Relaxed structures from a DFT study of these cases:
- a 2-atom Cu cluster on Ru(0001)
- a single Cu adatom on Ru(0001)
- a 3-atom Cu cluster on Ru(0001)
- a 4-atom Cu cluster on Ru(0001)
- a 5-atom Cu cluster on Ru(0001)
- a 6-atom Cu cluster on Ru(0001)

They can include metastable forms and reference structures, such as a clean host or a free molecule. Learned potentials proposed many of the starting structures, and made any amorphous part.

A slab (Cu5Ru64), relaxed in PBEsol with the first 32 atoms held:
69
Lattice="10.7644 0 0 5.3822 9.3222 0 0 0 24.8492" pbc="T T F"
Ru 0 0 1.996
Ru 2.692 0 1.996
Ru 5.382 0 1.996
Ru 8.073 0 1.996
Ru 1.345 2.33 1.996
Ru 4.037 2.33 1.996
Ru 6.728 2.33 1.996
Ru 9.419 2.33 1.996
Ru 2.692 4.662 1.996
Ru 5.382 4.662 1.996
Ru 8.073 4.662 1.996
Ru 10.764 4.662 1.996
Ru 4.037 6.992 1.996
Ru 6.728 6.992 1.996
Ru 9.419 6.992 1.996
Ru 12.11 6.992 1.996
Ru 2.692 1.554 4.119
Ru 5.382 1.554 4.119
Ru 8.073 1.554 4.119
Ru 10.764 1.554 4.119
Ru 4.037 3.884 4.119
Ru 6.728 3.884 4.119
Ru 9.419 3.884 4.119
Ru 12.11 3.884 4.119
Ru 5.382 6.215 4.119
Ru 8.073 6.215 4.119
Ru 10.764 6.215 4.119
Ru 13.456 6.215 4.119
Ru 6.728 8.546 4.119
Ru 9.419 8.546 4.119
Ru 12.11 8.546 4.119
Ru 14.801 8.546 4.119
Ru 2.705 0.017 6.23
Ru 5.39 0.009 6.24
Ru 8.071 0.009 6.24
Ru 10.756 0.017 6.23
Ru 1.348 2.336 6.232
Ru 4.042 2.33 6.247
Ru 6.73 2.331 6.249
Ru 9.419 2.33 6.247
Ru 2.692 4.661 6.237
Ru 5.386 4.653 6.235
Ru 8.074 4.654 6.236
Ru 10.768 4.661 6.237
Ru 6.731 6.977 6.207
Ru 9.432 6.987 6.231
Ru 12.112 6.993 6.233
Ru 14.794 6.987 6.231
Ru 6.73 8.553 8.247
Ru 2.695 1.586 8.313
Ru 5.382 1.553 8.298
Ru 8.077 1.553 8.298
Ru 10.765 1.586 8.313
Ru 4.034 3.883 8.296
Ru 6.73 3.889 8.295
Ru 9.425 3.883 8.296
Ru 12.112 3.886 8.296
Ru 5.392 6.169 8.29
Ru 8.068 6.169 8.291
Ru 10.789 6.208 8.315
Ru 13.435 6.208 8.315
Ru 12.112 8.545 8.297
Ru 9.46 8.576 8.295
Ru 14.765 8.576 8.295
Cu 4.195 7.05 10.273
Cu 6.729 7.054 10.321
Cu 9.263 7.051 10.274
Cu 5.465 9.2 10.3
Cu 7.992 9.2 10.3

A slab (Cu5Ru64), relaxed in RPBE with the first 32 atoms held:
69
Lattice="10.9376 0 0 5.4688 9.4723 0 0 0 25.2491" pbc="T T F"
Ru 0 0 2.028
Ru 2.735 0 2.028
Ru 5.469 0 2.028
Ru 8.203 0 2.028
Ru 1.367 2.368 2.028
Ru 4.102 2.368 2.028
Ru 6.837 2.368 2.028
Ru 9.57 2.368 2.028
Ru 2.735 4.737 2.028
Ru 5.469 4.737 2.028
Ru 8.203 4.737 2.028
Ru 10.937 4.737 2.028
Ru 4.102 7.104 2.028
Ru 6.836 7.104 2.028
Ru 9.57 7.104 2.028
Ru 12.305 7.104 2.028
Ru 2.735 1.579 4.185
Ru 5.469 1.579 4.185
Ru 8.203 1.579 4.185
Ru 10.937 1.579 4.185
Ru 4.102 3.947 4.185
Ru 6.836 3.947 4.185
Ru 9.57 3.947 4.185
Ru 12.305 3.947 4.185
Ru 5.469 6.315 4.185
Ru 8.203 6.315 4.185
Ru 10.937 6.315 4.185
Ru 13.672 6.315 4.185
Ru 6.837 8.683 4.185
Ru 9.57 8.683 4.185
Ru 12.305 8.683 4.185
Ru 15.039 8.683 4.185
Ru 8.203 0.005 6.341
Ru 10.935 0.001 6.341
Ru 1.367 2.361 6.336
Ru 4.097 2.356 6.331
Ru 6.84 2.365 6.34
Ru 9.566 2.366 6.34
Ru 5.489 4.738 6.322
Ru 8.203 4.734 6.341
Ru 10.932 4.739 6.336
Ru 13.657 4.727 6.305
Ru 4.113 7.121 6.322
Ru 6.838 7.105 6.333
Ru 9.567 7.11 6.335
Ru 12.292 7.106 6.331
Ru 8.207 9.467 6.335
Ru 10.933 9.469 6.35
Ru 2.733 1.594 8.443
Ru 5.462 1.578 8.43
Ru 8.201 1.578 8.426
Ru 10.937 1.573 8.425
Ru 4.105 3.917 8.372
Ru 6.837 3.945 8.446
Ru 9.564 3.949 8.425
Ru 12.28 3.932 8.445
Ru 5.493 6.329 8.433
Ru 8.203 6.315 8.421
Ru 10.95 6.306 8.443
Ru 13.648 6.333 8.372
Ru 6.836 8.683 8.421
Ru 9.568 8.681 8.423
Ru 12.301 8.678 8.43
Ru 15.038 8.684 8.446
Cu 2.894 3.34 10.541
Cu 5.238 4.694 10.512
Cu 12.545 5.571 10.542
Cu 14.888 6.924 10.512
Cu 3.439 5.141 12.152

A slab (Cu5Ru64), relaxed in PBEsol with the first 32 atoms held:
69
Lattice="10.7644 0 0 5.3822 9.3222 0 0 0 24.8492" pbc="T T F"
Ru 0 0 1.996
Ru 2.692 0 1.996
Ru 5.382 0 1.996
Ru 8.073 0 1.996
Ru 1.345 2.33 1.996
Ru 4.037 2.33 1.996
Ru 6.728 2.33 1.996
Ru 9.419 2.33 1.996
Ru 2.692 4.662 1.996
Ru 5.382 4.662 1.996
Ru 8.073 4.662 1.996
Ru 10.764 4.662 1.996
Ru 4.037 6.992 1.996
Ru 6.728 6.992 1.996
Ru 9.419 6.992 1.996
Ru 12.11 6.992 1.996
Ru 2.692 1.554 4.119
Ru 5.382 1.554 4.119
Ru 8.073 1.554 4.119
Ru 10.764 1.554 4.119
Ru 4.037 3.884 4.119
Ru 6.728 3.884 4.119
Ru 9.419 3.884 4.119
Ru 12.11 3.884 4.119
Ru 5.382 6.215 4.119
Ru 8.073 6.215 4.119
Ru 10.764 6.215 4.119
Ru 13.456 6.215 4.119
Ru 6.728 8.546 4.119
Ru 9.419 8.546 4.119
Ru 12.11 8.546 4.119
Ru 14.801 8.546 4.119
Ru 0.001 0.003 6.242
Ru 8.076 0.006 6.243
Ru 1.348 2.325 6.237
Ru 4.035 2.32 6.231
Ru 6.734 2.33 6.243
Ru 9.417 2.33 6.243
Ru 5.407 4.666 6.222
Ru 8.076 4.661 6.242
Ru 10.761 4.667 6.237
Ru 13.443 4.654 6.204
Ru 4.053 7.011 6.222
Ru 6.734 6.996 6.234
Ru 9.419 6.999 6.236
Ru 12.099 6.997 6.231
Ru 8.08 9.319 6.236
Ru 5.381 0 6.252
Ru 4.041 3.857 8.237
Ru 13.434 6.233 8.237
Ru 10.767 1.549 8.3
Ru 2.692 1.57 8.317
Ru 5.378 1.557 8.306
Ru 8.073 1.554 8.299
Ru 6.734 3.883 8.321
Ru 9.415 3.889 8.3
Ru 12.085 3.87 8.316
Ru 5.414 6.233 8.303
Ru 8.077 6.217 8.295
Ru 10.779 6.207 8.317
Ru 6.731 8.548 8.295
Ru 9.418 8.546 8.296
Ru 12.11 8.54 8.306
Ru 14.803 8.551 8.321
Cu 2.853 3.301 10.342
Cu 5.149 4.627 10.309
Cu 12.362 5.479 10.343
Cu 14.655 6.803 10.31
Cu 3.391 5.062 11.864

A slab (Cu6Ru64), relaxed in r2SCAN+rVV10 with the first 32 atoms held:
70
Lattice="10.7864 0 0 5.3932 9.3413 0 0 0 24.9" pbc="T T F"
Ru 0 0 2
Ru 2.697 0 2
Ru 5.393 0 2
Ru 8.09 0 2
Ru 1.348 2.335 2
Ru 4.045 2.335 2
Ru 6.742 2.335 2
Ru 9.438 2.335 2
Ru 2.697 4.671 2
Ru 5.393 4.671 2
Ru 8.09 4.671 2
Ru 10.786 4.671 2
Ru 4.045 7.006 2
Ru 6.742 7.006 2
Ru 9.438 7.006 2
Ru 12.135 7.006 2
Ru 2.697 1.557 4.127
Ru 5.393 1.557 4.127
Ru 8.09 1.557 4.127
Ru 10.786 1.557 4.127
Ru 4.045 3.892 4.127
Ru 6.742 3.892 4.127
Ru 9.438 3.892 4.127
Ru 12.135 3.892 4.127
Ru 5.393 6.228 4.127
Ru 8.09 6.228 4.127
Ru 10.786 6.228 4.127
Ru 13.483 6.228 4.127
Ru 6.742 8.563 4.127
Ru 9.438 8.563 4.127
Ru 12.135 8.563 4.127
Ru 14.831 8.563 4.127
Ru 2.714 0.01 6.231
Ru 10.775 0.01 6.23
Ru 12.137 2.348 6.248
Ru 2.699 4.673 6.249
Ru 10.789 4.672 6.249
Ru 6.744 6.991 6.23
Ru 9.45 7.002 6.248
Ru 12.137 7.007 6.249
Ru 14.824 7.002 6.248
Ru 5.401 0.009 6.252
Ru 8.087 0.009 6.252
Ru 4.056 2.338 6.253
Ru 6.744 2.337 6.26
Ru 9.432 2.338 6.253
Ru 5.399 4.664 6.252
Ru 8.088 4.665 6.252
Ru 2.742 1.575 8.312
Ru 5.391 1.556 8.31
Ru 8.096 1.556 8.31
Ru 10.746 1.574 8.312
Ru 4.045 3.894 8.314
Ru 6.744 3.898 8.31
Ru 9.441 3.894 8.313
Ru 12.137 3.92 8.335
Ru 5.403 6.184 8.312
Ru 8.085 6.184 8.312
Ru 10.811 6.216 8.335
Ru 13.463 6.216 8.335
Ru 6.744 8.565 8.255
Ru 9.476 8.594 8.312
Ru 12.136 8.562 8.314
Ru 14.798 8.594 8.312
Cu 1.35 2.139 10.298
Cu 4.219 7.107 10.298
Cu 6.743 7.112 10.342
Cu 9.268 7.106 10.298
Cu 5.486 9.291 10.342
Cu 8.001 9.291 10.342

A slab (Cu6Ru64), relaxed in r2SCAN+rVV10 with the first 32 atoms held:
70
Lattice="10.7864 0 0 5.3932 9.3413 0 0 0 24.9" pbc="T T F"
Ru 0 0 2
Ru 2.697 0 2
Ru 5.393 0 2
Ru 8.09 0 2
Ru 1.348 2.335 2
Ru 4.045 2.335 2
Ru 6.742 2.335 2
Ru 9.438 2.335 2
Ru 2.697 4.671 2
Ru 5.393 4.671 2
Ru 8.09 4.671 2
Ru 10.786 4.671 2
Ru 4.045 7.006 2
Ru 6.742 7.006 2
Ru 9.438 7.006 2
Ru 12.135 7.006 2
Ru 2.697 1.557 4.127
Ru 5.393 1.557 4.127
Ru 8.09 1.557 4.127
Ru 10.786 1.557 4.127
Ru 4.045 3.892 4.127
Ru 6.742 3.892 4.127
Ru 9.438 3.892 4.127
Ru 12.135 3.892 4.127
Ru 5.393 6.228 4.127
Ru 8.09 6.228 4.127
Ru 10.786 6.228 4.127
Ru 13.483 6.228 4.127
Ru 6.742 8.563 4.127
Ru 9.438 8.563 4.127
Ru 12.135 8.563 4.127
Ru 14.831 8.563 4.127
Ru 1.354 2.343 6.248
Ru 4.039 2.343 6.248
Ru 6.732 2.348 6.239
Ru 9.447 2.348 6.239
Ru 8.089 4.676 6.248
Ru 4.044 6.995 6.241
Ru 12.135 6.995 6.241
Ru 5.405 9.335 6.246
Ru 10.774 9.335 6.246
Ru 13.483 9.326 6.217
Ru 2.696 4.669 6.261
Ru 5.391 4.669 6.255
Ru 10.789 4.669 6.255
Ru 6.743 7.005 6.252
Ru 9.436 7.005 6.252
Ru 8.089 9.339 6.25
Ru 8.089 1.562 8.243
Ru 2.696 1.557 8.315
Ru 5.369 1.585 8.318
Ru 10.812 1.583 8.317
Ru 4.048 3.889 8.314
Ru 6.743 3.903 8.33
Ru 9.437 3.904 8.329
Ru 12.131 3.889 8.314
Ru 5.395 6.222 8.311
Ru 8.09 6.228 8.314
Ru 10.784 6.222 8.312
Ru 13.483 6.232 8.309
Ru 12.143 8.522 8.303
Ru 14.824 8.522 8.304
Ru 6.755 8.561 8.337
Ru 9.424 8.56 8.336
Cu 5.574 0.062 10.327
Cu 10.598 0.066 10.331
Cu 13.481 9.325 10.33
Cu 6.83 2.214 10.358
Cu 9.354 2.222 10.353
Cu 8.105 1.365 12.189

A slab (Cu6Ru64), relaxed in r2SCAN+rVV10 with the first 32 atoms held:
70
Lattice="10.7864 0 0 5.3932 9.3413 0 0 0 24.9" pbc="T T F"
Ru 0 0 2
Ru 2.697 0 2
Ru 5.393 0 2
Ru 8.09 0 2
Ru 1.348 2.335 2
Ru 4.045 2.335 2
Ru 6.742 2.335 2
Ru 9.438 2.335 2
Ru 2.697 4.671 2
Ru 5.393 4.671 2
Ru 8.09 4.671 2
Ru 10.786 4.671 2
Ru 4.045 7.006 2
Ru 6.742 7.006 2
Ru 9.438 7.006 2
Ru 12.135 7.006 2
Ru 2.697 1.557 4.127
Ru 5.393 1.557 4.127
Ru 8.09 1.557 4.127
Ru 10.786 1.557 4.127
Ru 4.045 3.892 4.127
Ru 6.742 3.892 4.127
Ru 9.438 3.892 4.127
Ru 12.135 3.892 4.127
Ru 5.393 6.228 4.127
Ru 8.09 6.228 4.127
Ru 10.786 6.228 4.127
Ru 13.483 6.228 4.127
Ru 6.742 8.563 4.127
Ru 9.438 8.563 4.127
Ru 12.135 8.563 4.127
Ru 14.831 8.563 4.127
Ru 2.684 0.004 6.241
Ru 5.409 0.01 6.221
Ru 8.102 0.008 6.241
Ru 10.786 0.005 6.25
Ru 4.048 2.349 6.241
Ru 6.754 2.342 6.242
Ru 12.128 2.338 6.247
Ru 4.05 7.007 6.249
Ru 6.742 7 6.245
Ru 9.436 6.998 6.243
Ru 12.148 6.995 6.245
Ru 9.442 2.34 6.261
Ru 2.703 4.671 6.252
Ru 5.394 4.672 6.256
Ru 8.097 4.673 6.258
Ru 10.783 4.667 6.251
Ru 2.668 1.582 8.308
Ru 5.428 1.589 8.303
Ru 8.086 1.555 8.31
Ru 10.795 1.556 8.312
Ru 4.041 3.871 8.344
Ru 6.747 3.899 8.312
Ru 9.441 3.898 8.316
Ru 12.136 3.897 8.314
Ru 5.395 6.232 8.313
Ru 8.094 6.235 8.339
Ru 10.765 6.198 8.332
Ru 13.508 6.213 8.33
Ru 6.711 8.543 8.316
Ru 9.438 8.563 8.254
Ru 12.181 8.582 8.294
Ru 14.84 8.565 8.311
Cu 12.048 7.104 10.305
Cu 8.074 9.285 10.294
Cu 10.923 9.337 10.307
Cu 4.066 1.98 10.407
Cu 9.55 7.273 10.42
Cu 9.508 9.261 12.11

A slab (Cu6Ru64), relaxed in RPBE with the first 32 atoms held:
70
Lattice="10.9376 0 0 5.4688 9.4723 0 0 0 25.2491" pbc="T T F"
Ru 0 0 2.028
Ru 2.735 0 2.028
Ru 5.469 0 2.028
Ru 8.203 0 2.028
Ru 1.367 2.368 2.028
Ru 4.102 2.368 2.028
Ru 6.837 2.368 2.028
Ru 9.57 2.368 2.028
Ru 2.735 4.737 2.028
Ru 5.469 4.737 2.028
Ru 8.203 4.737 2.028
Ru 10.937 4.737 2.028
Ru 4.102 7.104 2.028
Ru 6.836 7.104 2.028
Ru 9.57 7.104 2.028
Ru 12.305 7.104 2.028
Ru 2.735 1.579 4.185
Ru 5.469 1.579 4.185
Ru 8.203 1.579 4.185
Ru 10.937 1.579 4.185
Ru 4.102 3.947 4.185
Ru 6.836 3.947 4.185
Ru 9.57 3.947 4.185
Ru 12.305 3.947 4.185
Ru 5.469 6.315 4.185
Ru 8.203 6.315 4.185
Ru 10.937 6.315 4.185
Ru 13.672 6.315 4.185
Ru 6.837 8.683 4.185
Ru 9.57 8.683 4.185
Ru 12.305 8.683 4.185
Ru 15.039 8.683 4.185
Ru 2.746 0.007 6.32
Ru 5.472 0.006 6.34
Ru 8.198 0.006 6.34
Ru 10.924 0.007 6.32
Ru 4.108 2.368 6.34
Ru 6.835 2.368 6.346
Ru 9.562 2.368 6.34
Ru 12.304 2.379 6.333
Ru 2.733 4.736 6.333
Ru 5.471 4.729 6.34
Ru 8.199 4.729 6.34
Ru 10.937 4.736 6.333
Ru 6.835 7.089 6.32
Ru 9.579 7.098 6.334
Ru 12.304 7.104 6.333
Ru 15.028 7.098 6.334
Ru 2.774 1.595 8.427
Ru 5.464 1.576 8.421
Ru 8.207 1.576 8.421
Ru 10.896 1.595 8.427
Ru 4.099 3.947 8.423
Ru 9.571 3.947 8.424
Ru 6.835 3.951 8.421
Ru 12.304 3.975 8.441
Ru 5.474 6.271 8.427
Ru 8.197 6.271 8.427
Ru 10.961 6.3 8.441
Ru 13.647 6.3 8.441
Ru 6.835 8.682 8.38
Ru 9.604 8.709 8.427
Ru 12.304 8.68 8.424
Ru 15.004 8.709 8.427
Cu 1.366 2.205 10.473
Cu 4.242 7.186 10.473
Cu 6.835 7.191 10.521
Cu 9.428 7.186 10.473
Cu 5.543 9.428 10.521
Cu 8.127 9.428 10.521

A slab (Cu6Ru64), relaxed in PBEsol with the first 32 atoms held:
70
Lattice="10.7644 0 0 5.3822 9.3222 0 0 0 24.8492" pbc="T T F"
Ru 0 0 1.996
Ru 2.692 0 1.996
Ru 5.382 0 1.996
Ru 8.073 0 1.996
Ru 1.345 2.33 1.996
Ru 4.037 2.33 1.996
Ru 6.728 2.33 1.996
Ru 9.419 2.33 1.996
Ru 2.692 4.662 1.996
Ru 5.382 4.662 1.996
Ru 8.073 4.662 1.996
Ru 10.764 4.662 1.996
Ru 4.037 6.992 1.996
Ru 6.728 6.992 1.996
Ru 9.419 6.992 1.996
Ru 12.11 6.992 1.996
Ru 2.692 1.554 4.119
Ru 5.382 1.554 4.119
Ru 8.073 1.554 4.119
Ru 10.764 1.554 4.119
Ru 4.037 3.884 4.119
Ru 6.728 3.884 4.119
Ru 9.419 3.884 4.119
Ru 12.11 3.884 4.119
Ru 5.382 6.215 4.119
Ru 8.073 6.215 4.119
Ru 10.764 6.215 4.119
Ru 13.456 6.215 4.119
Ru 6.728 8.546 4.119
Ru 9.419 8.546 4.119
Ru 12.11 8.546 4.119
Ru 14.801 8.546 4.119
Ru 2.708 0.01 6.218
Ru 5.39 0.009 6.24
Ru 8.071 0.009 6.24
Ru 10.753 0.01 6.218
Ru 4.048 2.333 6.24
Ru 6.731 2.332 6.247
Ru 9.412 2.333 6.24
Ru 12.113 2.343 6.235
Ru 2.693 4.663 6.237
Ru 5.388 4.655 6.24
Ru 8.072 4.655 6.24
Ru 10.767 4.663 6.237
Ru 6.73 6.977 6.218
Ru 9.431 6.988 6.236
Ru 12.112 6.993 6.237
Ru 14.794 6.988 6.235
Ru 6.73 8.547 8.24
Ru 2.736 1.571 8.297
Ru 5.38 1.553 8.295
Ru 8.079 1.553 8.295
Ru 10.724 1.571 8.297
Ru 4.037 3.887 8.298
Ru 6.73 3.89 8.295
Ru 9.422 3.886 8.298
Ru 12.112 3.912 8.32
Ru 5.392 6.171 8.296
Ru 8.068 6.171 8.297
Ru 10.789 6.203 8.32
Ru 13.435 6.203 8.32
Ru 12.112 8.545 8.299
Ru 9.456 8.576 8.297
Ru 14.768 8.576 8.296
Cu 1.347 2.135 10.279
Cu 4.21 7.092 10.279
Cu 6.729 7.098 10.323
Cu 9.249 7.092 10.279
Cu 5.474 9.272 10.323
Cu 7.984 9.272 10.323

A slab (Cu6Ru64), relaxed in RPBE with the first 32 atoms held:
70
Lattice="10.9376 0 0 5.4688 9.4723 0 0 0 25.2491" pbc="T T F"
Ru 0 0 2.028
Ru 2.735 0 2.028
Ru 5.469 0 2.028
Ru 8.203 0 2.028
Ru 1.367 2.368 2.028
Ru 4.102 2.368 2.028
Ru 6.837 2.368 2.028
Ru 9.57 2.368 2.028
Ru 2.735 4.737 2.028
Ru 5.469 4.737 2.028
Ru 8.203 4.737 2.028
Ru 10.937 4.737 2.028
Ru 4.102 7.104 2.028
Ru 6.836 7.104 2.028
Ru 9.57 7.104 2.028
Ru 12.305 7.104 2.028
Ru 2.735 1.579 4.185
Ru 5.469 1.579 4.185
Ru 8.203 1.579 4.185
Ru 10.937 1.579 4.185
Ru 4.102 3.947 4.185
Ru 6.836 3.947 4.185
Ru 9.57 3.947 4.185
Ru 12.305 3.947 4.185
Ru 5.469 6.315 4.185
Ru 8.203 6.315 4.185
Ru 10.937 6.315 4.185
Ru 13.672 6.315 4.185
Ru 6.837 8.683 4.185
Ru 9.57 8.683 4.185
Ru 12.305 8.683 4.185
Ru 15.039 8.683 4.185
Ru 1.372 2.375 6.335
Ru 4.097 2.375 6.335
Ru 6.827 2.38 6.327
Ru 9.579 2.38 6.327
Ru 2.734 4.735 6.347
Ru 5.466 4.735 6.341
Ru 8.203 4.742 6.333
Ru 10.94 4.735 6.341
Ru 4.101 7.095 6.329
Ru 6.838 7.103 6.337
Ru 9.569 7.103 6.337
Ru 12.305 7.095 6.329
Ru 5.481 9.465 6.332
Ru 8.203 9.47 6.335
Ru 10.925 9.465 6.333
Ru 13.672 9.459 6.308
Ru 2.734 1.579 8.424
Ru 5.447 1.605 8.434
Ru 8.203 1.588 8.369
Ru 10.96 1.604 8.433
Ru 4.105 3.944 8.424
Ru 12.302 3.944 8.424
Ru 6.836 3.955 8.439
Ru 9.57 3.957 8.439
Ru 5.471 6.309 8.422
Ru 8.203 6.313 8.424
Ru 10.936 6.309 8.422
Ru 13.672 6.319 8.42
Ru 12.313 8.646 8.422
Ru 15.032 8.646 8.422
Ru 6.85 8.679 8.443
Ru 9.555 8.678 8.443
Cu 5.619 0.044 10.502
Cu 10.782 0.048 10.505
Cu 6.913 2.254 10.543
Cu 9.496 2.261 10.539
Cu 13.671 9.45 10.518
Cu 8.216 1.395 12.451

A slab (Cu6Ru64), relaxed in PBEsol with the first 32 atoms held:
70
Lattice="10.7644 0 0 5.3822 9.3222 0 0 0 24.8492" pbc="T T F"
Ru 0 0 1.996
Ru 2.692 0 1.996
Ru 5.382 0 1.996
Ru 8.073 0 1.996
Ru 1.345 2.33 1.996
Ru 4.037 2.33 1.996
Ru 6.728 2.33 1.996
Ru 9.419 2.33 1.996
Ru 2.692 4.662 1.996
Ru 5.382 4.662 1.996
Ru 8.073 4.662 1.996
Ru 10.764 4.662 1.996
Ru 4.037 6.992 1.996
Ru 6.728 6.992 1.996
Ru 9.419 6.992 1.996
Ru 12.11 6.992 1.996
Ru 2.692 1.554 4.119
Ru 5.382 1.554 4.119
Ru 8.073 1.554 4.119
Ru 10.764 1.554 4.119
Ru 4.037 3.884 4.119
Ru 6.728 3.884 4.119
Ru 9.419 3.884 4.119
Ru 12.11 3.884 4.119
Ru 5.382 6.215 4.119
Ru 8.073 6.215 4.119
Ru 10.764 6.215 4.119
Ru 13.456 6.215 4.119
Ru 6.728 8.546 4.119
Ru 9.419 8.546 4.119
Ru 12.11 8.546 4.119
Ru 14.801 8.546 4.119
Ru 1.351 2.337 6.235
Ru 4.031 2.337 6.236
Ru 6.719 2.343 6.226
Ru 9.428 2.343 6.226
Ru 2.691 4.66 6.248
Ru 5.38 4.66 6.243
Ru 8.073 4.667 6.236
Ru 10.767 4.661 6.242
Ru 4.037 6.981 6.23
Ru 6.729 6.991 6.24
Ru 9.417 6.991 6.24
Ru 12.11 6.981 6.229
Ru 5.395 9.316 6.234
Ru 8.073 9.32 6.239
Ru 10.752 9.316 6.234
Ru 13.456 9.308 6.207
Ru 8.073 1.56 8.232
Ru 2.691 1.556 8.3
Ru 5.359 1.582 8.303
Ru 10.789 1.581 8.302
Ru 4.039 3.883 8.298
Ru 6.729 3.895 8.314
Ru 9.418 3.896 8.314
Ru 12.108 3.883 8.298
Ru 5.384 6.209 8.297
Ru 8.073 6.215 8.299
Ru 10.763 6.209 8.297
Ru 13.455 6.217 8.294
Ru 6.74 8.543 8.322
Ru 9.405 8.542 8.322
Ru 12.118 8.505 8.289
Ru 14.793 8.505 8.289
Cu 5.562 0.062 10.306
Cu 10.579 0.066 10.309
Cu 6.815 2.211 10.339
Cu 9.335 2.218 10.335
Cu 13.454 9.305 10.313
Cu 8.086 1.364 12.175
